Relaxed structures from a DFT study of the recoil ejection of Al from the surface of bare AlN(10-10)

They can include metastable forms, forms that only their symmetry keeps from distorting, and reference structures, such as a clean host or a free molecule. Many lattices were held, and may come from another functional. Learned potentials proposed many of the starting structures, and made any amorphous part.

A slab (48 Al and 48 N atoms), relaxed in r2SCAN with the first 48 atoms held:
96
Lattice="10.556 0 0 -4.6853 8.7729 0 0 0 22.9" pbc="T T F"
N 8.3 0.931 2.001
N 0.482 2.393 2
N 3.22 3.856 2
N 5.958 5.318 2
N -1.861 6.78 2
N 0.877 8.242 2
Al 1.306 0.851 2.201
Al 4.044 2.313 2.201
Al 6.782 3.775 2.202
Al -1.037 5.237 2.201
Al 1.701 6.699 2.201
Al 4.439 8.161 2.201
Al 6.656 0.716 2.763
N 3.024 0.928 2.84
Al -1.162 2.178 2.763
N 5.762 2.39 2.841
Al 1.576 3.64 2.763
N -2.057 3.853 2.841
Al 4.313 5.102 2.763
N 0.681 5.315 2.84
Al -3.505 6.564 2.763
N 3.419 6.777 2.84
Al -0.767 8.026 2.763
N -4.399 8.239 2.84
N 6.92 0.221 4.64
N -0.898 1.683 4.64
N 1.84 3.146 4.64
N 4.577 4.608 4.64
N -3.241 6.07 4.64
N -0.503 7.532 4.64
Al -0.009 0.019 4.68
Al 2.728 1.482 4.68
Al 5.466 2.944 4.681
Al -2.352 4.406 4.681
Al 0.386 5.868 4.68
Al 3.124 7.33 4.68
Al 5.277 0.003 5.512
N 1.644 0.218 5.535
Al 8.015 1.465 5.512
N 4.381 1.681 5.535
Al 0.197 2.927 5.512
N 7.119 3.143 5.536
Al 2.934 4.389 5.512
N -0.699 4.605 5.535
Al 5.673 5.851 5.512
N 2.038 6.067 5.535
Al -2.146 7.314 5.512
N 4.777 7.529 5.535
Al 1.368 0.734 7.346
N 8.291 0.949 7.323
Al 4.106 2.196 7.346
N 0.473 2.411 7.322
Al 6.844 3.658 7.347
N 3.21 3.873 7.323
Al -0.974 5.121 7.346
N 5.948 5.335 7.323
Al 1.763 6.583 7.346
N -1.87 6.798 7.322
Al 4.501 8.045 7.346
N 0.868 8.26 7.322
Al 6.637 0.751 8.177
N 3.011 0.952 8.218
Al -1.181 2.213 8.177
N 5.749 2.414 8.218
Al 1.557 3.675 8.177
N -2.069 3.876 8.218
Al 4.294 5.137 8.177
N 0.668 5.339 8.218
Al -3.524 6.6 8.177
N 3.406 6.801 8.218
Al -0.786 8.062 8.177
N -4.412 8.263 8.218
N 6.933 0.197 10.016
N -0.885 1.659 10.016
N 1.853 3.121 10.016
N 4.591 4.583 10.016
N -3.228 6.045 10.016
N -0.49 7.507 10.016
Al 2.746 1.447 10.095
Al 5.485 2.909 10.095
Al -2.334 4.371 10.095
Al 0.404 5.834 10.095
Al 3.142 7.296 10.095
Al -4.676 8.758 10.095
Al 5.215 0.119 10.653
Al 7.953 1.581 10.653
Al 0.135 3.044 10.653
Al 2.872 4.506 10.653
Al 5.61 5.968 10.653
Al -2.208 7.43 10.653
N 1.653 0.201 10.859
N 4.391 1.663 10.859
N 7.129 3.125 10.859
N -0.69 4.588 10.859
N 2.048 6.05 10.859
N 4.786 7.512 10.858
